Relaxed structures from a DFT study of N on O's site in amorphous In-Ga-Zn oxide (In:Ga:Zn = 2:1:1)

They can include metastable forms and reference structures, such as a clean host or a free molecule. Learned potentials proposed many of the starting structures, and made any amorphous part.

A periodic cell (Ga18In36NO98Zn18, charge +1), relaxed in r2SCAN:
171
Lattice="13.1901 0 0 0 13.1901 0 0 0 13.1901" pbc="T T T"
O 1.978 1.55 0.03
O 13.067 12.979 0.067
In 7.029 2.142 0.201
O 6.408 4.165 0.173
O 4.146 6.7 0.171
O 10.983 1.75 0.324
O 1.298 10.31 0.318
Ga 9.382 4.9 0.535
O 10.227 11.479 0.517
In 5.737 11.684 0.618
O 11.186 4.979 0.72
In 9.903 9.528 0.672
Zn 7.32 7.34 0.935
O 4.658 2.371 1.02
Zn 4.688 4.526 0.985
N 2.735 4.583 0.978
O 11.882 8.798 1.123
O 4.239 10.26 1.051
O 0.072 3.221 1.204
O 8.703 3.238 1.194
Ga 1.895 2.944 1.299
O 1.888 5.758 1.518
In 4.28 8.279 1.477
Zn 12.401 1.481 1.59
In 0.557 11.795 1.686
O 8.335 5.841 1.856
Zn 9.84 1.84 1.96
O 8.623 8.537 1.958
O 4.45 12.895 2.016
O 7.06 1.159 2.113
O 7.173 11.372 2.12
Ga 5.21 1.319 2.417
O 6.025 7.884 2.53
In 12.046 4.524 2.609
In 7.506 4.066 2.744
O 9.736 0.087 2.776
Zn 7.099 9.576 2.82
O 13.105 0.304 2.918
O 5.538 4.665 2.889
Ga 7.969 12.857 2.868
O 2.421 2.363 2.951
Ga 12.127 9.033 2.979
O 12.369 10.848 3.017
O 2.034 11.264 2.973
O 11.222 2.676 3.071
O 3.091 8.204 3.208
Ga 3.578 12.1 3.423
In 1.754 6.522 3.511
In 9.187 7.006 3.451
O 0.077 7.817 3.749
O 0.527 4.819 3.828
O 10.842 5.812 3.764
In 11.394 12.582 3.941
Zn 1.269 1.258 4.034
In 3.741 3.599 3.997
In 5.386 6.487 4.003
O 5.118 1.993 4.08
O 10.597 8.555 4.056
O 4.674 10.781 4.154
O 8.341 3.018 4.283
O 3.467 5.612 4.387
Ga 3.616 9.298 4.627
O 7.457 9.829 4.697
Zn 1.221 11.555 4.729
O 7.495 13.012 4.668
O 2.671 13.147 4.726
Zn 10.268 2.733 4.777
O 7.467 6.631 4.788
Zn 9.388 9.694 5.103
In 11.922 7.015 5.231
In 6.795 2.01 5.303
O 10.305 11.324 5.303
O 10.672 0.888 5.45
O 4.749 7.97 5.427
In 6.177 11.45 5.541
O 2.263 10.118 5.583
O 0.667 2.009 5.698
O 12.902 12.245 5.65
In 0.353 4.046 5.752
O 3.125 3.038 5.946
O 11.481 3.644 6.04
O 5.977 3.927 6.077
In 6.935 8.441 6.206
In 9.127 12.913 6.224
O 5.184 0.023 6.328
Zn 12.365 1.04 6.425
Zn 7.375 5.318 6.447
O 0.288 6.05 6.388
In 3.264 0.939 6.528
O 10.422 6.461 6.607
O 12.133 8.692 6.796
In 11.875 10.8 6.792
O 7.79 1.343 7.011
O 8.87 9.077 6.956
O 5.558 9.954 6.98
Ga 4.411 3.788 7.052
O 8.753 4.171 7.106
Ga 10.509 4.722 7.15
O 7.623 11.773 7.209
In 4.237 7.296 7.372
O 6.487 6.832 7.461
Zn 0.503 7.575 7.562
In 2.15 10.543 7.571
O 2.327 8.282 7.742
Zn 10.25 7.921 7.794
O 3.928 5.311 7.944
O 10.416 11.951 7.927
O 2.432 12.749 7.94
In 6.33 0.092 8.039
O 4.482 2.207 8.056
O 12.545 1.039 8.331
O 0.169 10.903 8.38
In 8.202 2.725 8.549
In 8.745 10.496 8.574
Zn 0.578 12.9 8.834
O 11.226 4.478 8.856
O 9.927 1.693 9.012
In 5.329 10.109 9.044
O 4.63 8.168 9.234
Zn 7.096 7.326 9.292
O 10.568 9.32 9.302
Ga 10.127 13.108 9.349
O 3.12 10.469 9.408
In 11.837 2.568 9.525
O 9.051 7.026 9.454
O 6.667 1.445 9.645
O 0.397 7.923 9.608
O 5.438 12.137 9.589
O 7.253 9.358 9.652
Zn 12.519 9.679 9.689
Ga 4.955 2.252 9.838
Zn 4.337 5.391 9.824
O 8.025 4.236 9.874
In 2.571 8.384 9.942
O 8.602 12.191 9.856
In 3.272 12.479 10.102
In 9.847 5.18 10.353
Ga 9.994 8.134 10.639
O 3.759 1.232 10.731
O 5.079 3.841 10.667
O 5.941 6.483 10.682
O 1.229 12.835 10.651
O 3.149 6.521 10.836
O 10.995 0.215 10.975
O 11.203 6.791 11.05
Ga 13.005 6.784 11.001
In 7.105 12.926 11.099
O 13.118 2.289 11.221
O 10.649 3.346 11.292
In 6.853 4.79 11.455
O 0.438 5.156 11.581
O 12.252 10.042 11.609
Zn 7.342 9.429 11.671
Ga 4.821 7.531 11.796
O 3.558 9.017 11.757
Ga 0.783 0.849 11.944
Ga 10.117 1.648 11.932
O 8.347 1.317 11.997
O 9.161 8.838 12.067
O 8.729 5.563 12.183
O 6.844 11.167 12.171
O 3.575 12.067 12.244
O 0.802 7.686 12.322
In 11.547 11.909 12.284
In 12.351 3.772 12.557
In 2.165 5.974 12.597
O 5.922 0.438 12.742
In 3.893 0.947 12.802
O 6.272 8.252 12.819
Ga 3.033 10.432 12.834
Ga 13.156 9.145 12.979

A periodic cell (Ga18In36NO98Zn18, charge +1), relaxed in HSE06:
171
Lattice="13.1901 0 0 0 13.1901 0 0 0 13.1901" pbc="T T T"
O 1.995 1.57 0.015
O 6.388 4.125 0.117
O 13.1 12.952 0.058
In 7.038 2.13 0.194
O 4.099 6.772 0.17
O 1.316 10.306 0.338
O 10.947 1.634 0.351
Ga 9.361 4.885 0.53
O 10.199 11.442 0.521
In 5.752 11.68 0.627
O 11.166 4.955 0.708
In 9.911 9.496 0.663
N 2.732 4.603 0.941
Zn 7.3 7.34 0.941
O 4.667 2.34 1.031
Zn 4.688 4.461 0.99
O 4.256 10.251 1.021
O 11.884 8.809 1.129
O 0.067 3.234 1.183
O 8.681 3.236 1.205
Ga 1.894 2.965 1.28
O 1.931 5.748 1.52
In 4.241 8.295 1.512
Zn 12.384 1.517 1.623
In 0.568 11.804 1.695
O 8.33 5.83 1.858
Zn 9.812 1.813 1.962
O 8.623 8.522 1.951
O 4.479 12.878 2.041
O 7.09 1.127 2.092
O 7.17 11.359 2.128
Ga 5.252 1.296 2.413
O 5.997 7.883 2.526
In 12.012 4.54 2.594
O 9.744 0.064 2.809
In 7.515 4.071 2.762
Zn 7.108 9.562 2.824
O 13.107 0.309 2.921
O 2.413 2.413 2.942
O 5.557 4.663 2.883
Ga 7.981 12.831 2.875
O 11.199 2.695 3.049
Ga 12.13 9.039 2.984
O 12.383 10.851 3.015
O 2.042 11.295 2.978
O 3.071 8.213 3.235
In 9.179 7.01 3.441
Ga 3.589 12.106 3.442
In 1.748 6.514 3.5
O 0.475 4.86 3.811
O 10.83 5.835 3.752
O 0.074 7.818 3.751
Zn 1.287 1.284 4.033
In 3.764 3.579 4.006
In 5.38 6.484 3.994
O 10.59 8.558 4.047
In 11.41 12.573 3.951
O 5.163 1.999 4.061
O 4.669 10.783 4.181
O 8.329 3.013 4.287
O 3.471 5.594 4.347
Ga 3.613 9.301 4.653
O 7.463 9.814 4.7
Zn 1.235 11.57 4.738
O 7.504 12.995 4.671
O 2.689 13.169 4.734
Zn 10.265 2.717 4.771
O 7.457 6.631 4.772
Zn 9.398 9.698 5.118
In 11.911 7.028 5.224
In 6.802 2.01 5.321
O 10.322 11.323 5.318
O 4.735 7.955 5.431
O 10.678 0.879 5.453
In 6.197 11.444 5.54
O 0.623 2.076 5.65
O 2.274 10.14 5.607
In 0.279 4.082 5.721
O 12.905 12.246 5.656
O 3.168 2.985 5.932
O 11.436 3.667 6.034
O 5.973 3.911 6.086
In 6.935 8.437 6.203
In 9.138 12.908 6.214
O 5.223 0.014 6.344
Zn 12.377 1.062 6.421
O 0.264 6.06 6.381
In 3.318 0.914 6.54
Zn 7.353 5.313 6.454
O 10.443 6.465 6.62
O 12.127 8.717 6.79
In 11.88 10.819 6.806
O 7.808 1.339 7.011
O 8.859 9.074 6.962
O 5.589 9.955 6.966
Ga 4.405 3.772 7.057
O 8.733 4.181 7.137
Ga 10.485 4.73 7.166
O 7.65 11.768 7.197
In 4.23 7.285 7.365
O 6.483 6.841 7.451
Zn 0.495 7.591 7.558
In 2.134 10.554 7.585
O 2.325 8.283 7.738
Zn 10.251 7.933 7.792
O 3.926 5.307 7.925
O 10.416 11.947 7.946
O 2.448 12.75 7.932
In 6.375 0.066 8.046
O 4.474 2.201 8.059
O 12.586 1.089 8.323
O 0.167 10.918 8.387
In 8.22 2.711 8.556
In 8.743 10.49 8.571
Zn 0.6 12.933 8.83
O 11.197 4.451 8.869
O 9.934 1.678 9.031
In 5.331 10.108 9.018
O 4.631 8.175 9.199
Zn 7.077 7.335 9.293
O 10.557 9.312 9.312
O 3.132 10.476 9.387
Ga 10.104 13.093 9.368
In 11.832 2.559 9.538
O 9.033 7.006 9.467
O 6.675 1.43 9.63
O 0.404 7.945 9.622
O 7.247 9.368 9.644
O 5.444 12.124 9.572
Zn 12.511 9.699 9.712
Ga 4.969 2.243 9.827
Zn 4.302 5.395 9.822
O 8.567 12.19 9.837
O 8.042 4.19 9.904
In 2.586 8.389 9.918
In 3.288 12.478 10.101
In 9.837 5.166 10.366
O 5.087 3.845 10.616
Ga 9.982 8.112 10.633
O 1.264 12.876 10.637
O 3.801 1.215 10.736
O 5.913 6.488 10.684
O 3.125 6.536 10.826
O 10.972 0.189 10.989
O 11.203 6.78 11.027
Ga 13.004 6.801 11.002
In 7.1 12.924 11.108
O 13.1 2.282 11.236
O 10.659 3.337 11.324
In 6.837 4.796 11.43
O 0.444 5.175 11.578
O 12.264 10.084 11.633
O 3.558 9.039 11.719
Zn 7.354 9.444 11.67
Ga 4.817 7.556 11.808
Ga 0.793 0.851 11.95
Ga 10.118 1.638 11.945
O 8.343 1.313 11.992
O 9.172 8.832 12.062
O 8.714 5.547 12.181
O 6.847 11.178 12.179
O 3.563 12.074 12.239
O 0.77 7.684 12.349
In 11.53 11.93 12.335
In 12.371 3.799 12.54
In 2.162 6.006 12.594
O 5.923 0.43 12.751
In 3.9 0.939 12.798
O 6.288 8.246 12.796
Ga 3.039 10.434 12.821
Ga 13.161 9.167 12.987

A periodic cell (Ga18In36NO98Zn18, net moment 1 μB), relaxed in r2SCAN:
171
Lattice="13.1901 0 0 0 13.1901 0 0 0 13.1901" pbc="T T T"
O 1.957 1.35 0.107
O 6.48 4.102 0.14
O 12.984 12.917 0.054
In 7.022 2.074 0.213
O 4.42 6.54 0.24
O 10.988 1.767 0.339
O 1.275 10.306 0.33
O 10.018 11.46 0.448
N 2.86 4.295 0.47
Ga 9.314 4.881 0.537
In 5.708 11.54 0.594
O 11.129 4.964 0.699
In 9.797 9.498 0.697
Zn 4.737 4.523 0.84
O 4.79 2.263 1.02
Zn 7.115 7.313 0.986
O 11.82 8.812 1.096
O 4.212 10.117 1.109
Ga 1.911 2.885 1.203
O 0.094 3.247 1.188
O 8.688 3.212 1.23
O 1.994 7.074 1.443
Zn 12.387 1.537 1.639
In 3.878 8.117 1.575
In 0.563 11.816 1.679
O 8.254 5.821 1.844
Zn 9.813 1.815 1.97
O 8.501 8.51 1.961
O 4.461 12.821 2.015
O 7.124 1.073 2.118
O 7.15 11.307 2.12
Ga 5.282 1.216 2.428
O 5.839 7.889 2.498
In 11.969 4.558 2.579
In 7.447 4.046 2.748
O 9.769 0.053 2.766
O 5.479 4.657 2.843
Zn 6.928 9.523 2.834
Ga 8.01 12.768 2.845
O 13.138 0.334 2.909
O 2.441 2.446 2.894
Ga 12.055 9.087 2.949
O 12.29 10.899 2.932
O 2 11.272 3.011
O 11.21 2.687 3.062
In 9.107 7.013 3.426
Ga 3.584 12.045 3.426
In 1.678 6.703 3.471
O 3.121 8.275 3.533
O 0.511 4.94 3.665
O 10.785 5.846 3.746
O 13.188 7.957 3.816
In 11.425 12.599 3.948
Zn 1.338 1.289 3.982
In 3.792 3.595 3.99
In 5.287 6.509 3.987
O 10.516 8.584 4.008
O 5.159 1.971 4.051
O 4.706 10.799 4.219
O 8.308 3 4.284
O 3.386 5.602 4.298
O 7.419 9.783 4.696
O 7.558 12.964 4.657
O 2.712 13.175 4.713
Zn 10.234 2.744 4.767
O 7.409 6.6 4.77
Zn 1.273 11.602 4.793
Ga 3.713 9.339 4.869
Zn 9.347 9.721 5.082
In 11.858 7.077 5.21
In 6.792 1.948 5.321
O 10.326 11.319 5.307
O 10.694 0.909 5.445
In 6.234 11.452 5.548
O 0.645 2.099 5.572
In 0.334 4.124 5.599
O 4.808 7.916 5.559
O 2.327 10.223 5.701
O 12.913 12.269 5.652
O 3.189 2.979 5.934
O 11.483 3.687 5.967
O 5.987 3.868 6.122
In 6.92 8.405 6.237
In 9.171 12.911 6.232
O 5.274 0.071 6.311
O 0.282 6.093 6.289
Zn 12.403 1.112 6.388
Zn 7.371 5.285 6.43
In 3.325 0.894 6.547
O 10.418 6.461 6.609
O 12.126 8.709 6.784
In 11.893 10.809 6.791
O 8.866 9.061 6.933
O 7.827 1.308 7.017
O 5.542 9.982 6.985
Ga 4.422 3.73 7.097
O 8.776 4.144 7.071
Ga 10.524 4.718 7.129
O 7.662 11.754 7.206
O 6.508 6.782 7.495
In 4.254 7.203 7.469
Zn 0.519 7.575 7.516
In 2.147 10.509 7.684
Zn 10.247 7.918 7.79
O 2.353 8.243 7.775
O 10.436 11.951 7.936
O 3.913 5.226 8.02
O 2.48 12.723 7.974
In 6.372 0.049 8.063
O 4.468 2.148 8.1
O 12.671 1.113 8.282
O 0.159 10.914 8.403
In 8.238 2.701 8.527
In 8.762 10.466 8.56
O 11.243 4.449 8.831
Zn 0.61 12.916 8.839
O 9.973 1.66 8.963
In 5.32 10.071 9.061
Zn 7.099 7.268 9.324
O 4.62 8.145 9.288
O 10.575 9.305 9.278
O 9.059 7.004 9.443
Ga 10.112 13.085 9.367
In 11.87 2.545 9.525
O 0.364 7.888 9.529
O 3.103 10.415 9.515
O 7.263 9.325 9.593
O 5.434 12.103 9.583
O 6.696 1.404 9.656
Zn 12.526 9.664 9.701
O 8.044 4.211 9.834
O 8.593 12.159 9.85
Ga 4.972 2.18 9.873
Zn 4.246 5.303 9.94
In 2.552 8.308 10.029
In 3.286 12.436 10.157
In 9.863 5.153 10.332
Ga 10.022 8.107 10.618
O 5.098 3.768 10.689
O 5.912 6.407 10.655
O 1.242 12.802 10.658
O 3.786 1.174 10.795
O 3.106 6.464 10.941
Ga 13.009 6.757 10.945
O 10.993 0.191 10.981
O 11.207 6.754 11.016
In 7.12 12.879 11.127
O 13.136 2.252 11.246
O 10.665 3.306 11.258
In 6.87 4.746 11.425
Zn 7.403 9.396 11.6
O 12.232 10.046 11.604
O 0.409 5.182 11.654
Ga 10.131 1.629 11.945
Ga 4.877 7.463 11.868
O 3.546 8.902 11.853
Ga 0.746 0.775 11.969
O 8.364 1.284 12.003
O 9.222 8.865 12.019
O 8.745 5.509 12.143
O 0.8 7.782 12.148
O 6.823 11.096 12.132
In 11.447 11.852 12.314
O 3.618 11.973 12.291
In 12.34 3.765 12.55
O 6.378 8.219 12.697
O 5.947 0.337 12.759
In 2.111 6.077 12.79
In 3.916 0.861 12.864
Ga 3.028 10.346 12.886
Ga 13.137 9.134 12.978

A periodic cell (Ga18In36NO98Zn18, net moment 1 μB), relaxed in HSE06:
171
Lattice="13.1901 0 0 0 13.1901 0 0 0 13.1901" pbc="T T T"
O 13.02 12.892 0.044
O 1.976 1.37 0.085
O 6.467 4.074 0.075
In 7.021 2.071 0.208
O 4.416 6.555 0.241
O 1.286 10.305 0.347
O 10.952 1.671 0.362
N 2.854 4.307 0.461
Ga 9.294 4.864 0.531
O 10.032 11.42 0.467
In 5.713 11.544 0.603
O 11.111 4.935 0.692
In 9.815 9.466 0.687
Zn 4.751 4.523 0.825
O 4.792 2.25 1.019
Zn 7.109 7.317 0.99
O 11.824 8.816 1.11
O 4.229 10.103 1.081
Ga 1.908 2.89 1.192
O 0.089 3.249 1.17
O 8.66 3.212 1.242
O 2.012 7.078 1.441
In 3.876 8.123 1.583
Zn 12.367 1.566 1.668
In 0.566 11.819 1.691
O 8.256 5.809 1.85
Zn 9.787 1.795 1.973
O 8.512 8.498 1.955
O 4.481 12.817 2.036
O 7.14 1.053 2.099
O 7.142 11.303 2.124
Ga 5.307 1.212 2.42
O 5.83 7.888 2.501
In 11.945 4.575 2.57
O 9.768 0.037 2.799
In 7.46 4.05 2.774
O 5.503 4.656 2.842
Zn 6.949 9.516 2.836
O 13.132 0.337 2.913
O 2.433 2.474 2.886
O 12.308 10.898 2.944
Ga 8.012 12.753 2.851
O 11.186 2.712 3.045
Ga 12.055 9.089 2.961
O 2.009 11.31 3.015
In 1.674 6.71 3.45
In 9.106 7.013 3.419
Ga 3.591 12.066 3.445
O 3.108 8.287 3.533
O 0.477 4.972 3.653
O 10.782 5.868 3.74
O 13.184 7.954 3.821
Zn 1.347 1.306 3.988
O 5.193 1.985 4.034
In 3.804 3.588 3.977
In 5.289 6.508 3.977
O 10.51 8.584 4.008
In 11.434 12.588 3.956
O 3.394 5.597 4.245
O 4.696 10.813 4.246
O 8.297 2.99 4.295
O 2.722 0.003 4.731
O 7.424 9.776 4.7
O 7.556 12.95 4.659
Zn 10.234 2.729 4.766
O 7.405 6.6 4.756
Zn 1.285 11.607 4.804
Ga 3.706 9.343 4.867
Zn 9.354 9.721 5.101
In 11.855 7.088 5.213
In 6.788 1.948 5.34
O 10.338 11.318 5.321
O 10.7 0.898 5.449
O 0.617 2.149 5.545
In 6.243 11.448 5.548
In 0.284 4.152 5.576
O 4.796 7.912 5.551
O 2.337 10.231 5.72
O 12.914 12.264 5.658
O 3.219 2.954 5.906
O 11.457 3.702 5.965
O 5.989 3.849 6.15
In 6.915 8.405 6.227
In 9.176 12.904 6.216
O 5.306 0.073 6.336
O 0.262 6.095 6.295
Zn 12.414 1.128 6.389
Zn 7.355 5.282 6.443
In 3.363 0.885 6.56
O 10.443 6.462 6.625
O 12.123 8.729 6.783
In 11.896 10.823 6.806
O 8.851 9.056 6.942
O 7.847 1.3 7.014
O 5.569 9.979 6.977
Ga 4.404 3.729 7.091
O 8.768 4.153 7.094
Ga 10.513 4.721 7.143
O 7.684 11.744 7.188
O 6.503 6.796 7.482
In 4.247 7.209 7.453
Zn 0.511 7.585 7.522
In 2.136 10.517 7.694
Zn 10.237 7.921 7.794
O 2.35 8.248 7.776
O 3.905 5.242 7.991
O 10.431 11.941 7.952
O 2.493 12.723 7.968
In 6.422 0.017 8.073
O 4.417 2.161 8.1
O 12.687 1.139 8.283
O 0.16 10.921 8.408
In 8.254 2.689 8.524
In 8.758 10.461 8.557
O 11.223 4.423 8.843
Zn 0.634 12.941 8.833
O 9.975 1.649 8.986
In 5.324 10.069 9.039
Zn 7.084 7.283 9.318
O 4.622 8.15 9.257
O 10.561 9.298 9.292
Ga 10.091 13.073 9.378
In 11.863 2.535 9.536
O 9.045 6.987 9.453
O 3.118 10.42 9.498
O 6.688 1.4 9.63
O 0.378 7.904 9.551
O 7.259 9.338 9.596
O 5.44 12.089 9.569
Zn 12.518 9.674 9.721
O 8.065 4.173 9.849
O 8.546 12.175 9.815
Ga 4.97 2.177 9.85
Zn 4.221 5.314 9.925
In 2.572 8.308 10.007
In 3.303 12.431 10.157
In 9.859 5.138 10.343
O 5.102 3.778 10.627
Ga 10.008 8.087 10.616
O 1.274 12.832 10.646
O 5.896 6.412 10.653
O 3.823 1.156 10.796
O 3.081 6.47 10.932
O 10.958 0.159 10.996
O 11.209 6.743 10.989
Ga 13.011 6.766 10.954
In 7.112 12.883 11.135
O 13.116 2.238 11.255
O 10.674 3.294 11.285
In 6.86 4.747 11.388
Zn 7.409 9.415 11.609
O 12.241 10.073 11.626
O 0.412 5.187 11.653
O 3.54 8.902 11.834
Ga 4.881 7.471 11.877
Ga 0.758 0.773 11.971
O 8.352 1.286 11.997
Ga 10.125 1.618 11.955
O 9.227 8.851 12.021
O 8.735 5.49 12.138
O 6.833 11.114 12.149
O 0.766 7.767 12.188
O 3.612 11.974 12.289
In 11.447 11.866 12.352
In 12.355 3.778 12.538
O 6.387 8.215 12.686
O 5.946 0.334 12.766
In 2.112 6.093 12.79
In 3.924 0.859 12.856
Ga 3.031 10.345 12.877
Ga 13.14 9.15 12.99

A periodic cell (Ga18In36NO98Zn18, charge -1), relaxed in r2SCAN:
171
Lattice="13.1901 0 0 0 13.1901 0 0 0 13.1901" pbc="T T T"
O 2.084 1.326 0.101
N 3.02 4.01 0.126
O 6.513 4.161 0.128
O 13.03 12.931 0.092
In 7.022 2.111 0.249
O 4.468 6.52 0.236
O 10.987 1.748 0.359
O 1.257 10.258 0.359
Ga 9.305 4.881 0.543
O 10.113 11.469 0.481
In 5.45 11.765 0.501
O 11.123 4.943 0.7
In 9.799 9.518 0.703
Zn 4.742 4.606 0.897
Zn 7.085 7.343 0.963
O 11.803 8.774 1.108
O 4.188 10.079 1.137
O 4.953 2.435 1.213
Ga 1.934 2.926 1.175
O 0.108 3.254 1.195
O 8.695 3.216 1.267
O 2.042 6.914 1.431
Zn 12.414 1.523 1.638
In 3.852 8.082 1.554
In 0.601 11.801 1.697
O 8.25 5.84 1.836
O 8.475 8.538 1.944
Zn 9.803 1.782 1.991
O 7.028 11.334 2.038
O 7.129 1.006 2.075
O 4.452 12.821 2.108
Ga 5.295 1.187 2.451
O 5.822 7.888 2.488
In 11.945 4.547 2.588
O 9.751 0.015 2.784
In 7.449 4.072 2.765
Zn 6.842 9.578 2.768
Ga 7.985 12.702 2.803
O 13.152 0.321 2.924
O 2.412 2.496 2.89
O 5.499 4.712 2.886
O 12.306 10.881 2.936
Ga 12.053 9.072 2.954
O 11.214 2.663 3.062
O 1.994 11.231 3.061
In 9.088 7.045 3.41
In 1.674 6.657 3.461
O 3.104 8.237 3.531
Ga 3.574 12.019 3.467
O 0.47 4.935 3.69
O 10.755 5.849 3.744
O 13.184 7.927 3.808
In 3.823 3.59 3.945
In 11.434 12.578 3.939
Zn 1.355 1.304 3.976
In 5.263 6.54 4.007
O 10.511 8.584 4.012
O 5.16 1.939 4.09
O 8.319 2.983 4.272
O 3.379 5.586 4.316
O 4.671 10.755 4.262
O 7.552 12.932 4.629
O 7.403 9.769 4.656
O 2.703 13.169 4.732
Zn 10.248 2.727 4.771
O 7.408 6.627 4.781
Zn 1.271 11.598 4.835
Ga 3.657 9.305 4.882
Zn 9.325 9.722 5.074
In 11.859 7.054 5.212
In 6.804 1.943 5.32
O 10.346 11.293 5.31
O 10.714 0.894 5.444
In 6.225 11.431 5.53
O 0.637 2.081 5.575
In 0.355 4.106 5.617
O 4.778 7.915 5.595
O 2.287 10.185 5.743
O 12.904 12.26 5.674
O 3.159 3.005 5.889
O 11.487 3.697 5.957
O 5.997 3.909 6.068
In 6.914 8.414 6.231
In 9.178 12.888 6.183
O 5.29 0.029 6.342
O 0.282 6.08 6.313
Zn 12.426 1.063 6.404
Zn 7.378 5.31 6.428
In 3.348 0.894 6.547
O 10.427 6.458 6.63
O 12.133 8.695 6.796
In 11.898 10.797 6.821
O 8.861 9.053 6.933
O 7.862 1.286 6.988
Ga 4.412 3.779 7.007
O 5.563 9.978 7.023
O 8.779 4.151 7.054
Ga 10.534 4.712 7.133
O 7.694 11.705 7.144
O 6.514 6.8 7.515
In 4.28 7.207 7.532
Zn 0.534 7.574 7.532
In 2.169 10.543 7.728
Zn 10.25 7.924 7.799
O 2.374 8.23 7.823
O 4.508 2.19 7.974
O 3.947 5.212 8.045
O 10.421 11.929 7.958
O 2.479 12.727 7.96
In 6.457 13.165 8.06
O 12.71 1.108 8.297
O 0.163 10.905 8.427
In 8.267 2.696 8.494
In 8.751 10.463 8.565
O 11.242 4.426 8.836
O 9.994 1.654 8.945
Zn 0.673 12.935 8.879
In 5.307 10.093 9.093
O 10.562 9.305 9.288
Zn 7.078 7.3 9.361
O 4.652 8.151 9.357
Ga 10.062 13.08 9.368
In 11.888 2.516 9.548
O 9.036 7.009 9.466
O 6.706 1.438 9.57
O 0.364 7.871 9.556
O 7.258 9.368 9.647
O 3.117 10.42 9.557
O 5.428 12.136 9.6
Ga 4.978 2.147 9.725
Zn 12.528 9.646 9.714
O 8.057 4.196 9.817
O 8.458 12.25 9.759
Zn 4.234 5.198 9.979
In 2.544 8.279 10.058
In 9.878 5.151 10.333
In 3.329 12.428 10.337
O 3.643 1.282 10.604
O 5.889 6.317 10.62
Ga 9.986 8.119 10.639
O 1.25 12.745 10.706
O 5.055 3.623 10.791
O 3.101 6.403 10.923
O 10.939 0.145 10.989
Ga 13.005 6.741 10.982
O 11.196 6.775 11.021
In 7.047 13.003 11.141
O 13.139 2.186 11.278
O 10.67 3.274 11.258
In 6.899 4.714 11.415
O 0.382 5.133 11.63
O 12.249 10.017 11.618
Zn 7.364 9.556 11.672
Ga 4.88 7.42 11.831
O 3.516 8.809 11.885
Ga 0.863 0.761 12.023
O 8.36 1.306 12.027
Ga 10.135 1.6 11.965
O 9.2 8.957 12.007
O 8.772 5.502 12.133
O 0.804 7.715 12.201
O 6.818 11.272 12.227
O 3.698 11.836 12.315
In 11.527 11.85 12.322
O 5.702 0.689 12.544
In 3.931 2.119 12.519
In 12.337 3.721 12.559
O 6.4 8.197 12.605
In 2.164 5.878 12.78
Ga 3.012 10.27 12.9
Ga 13.132 9.081 12.996
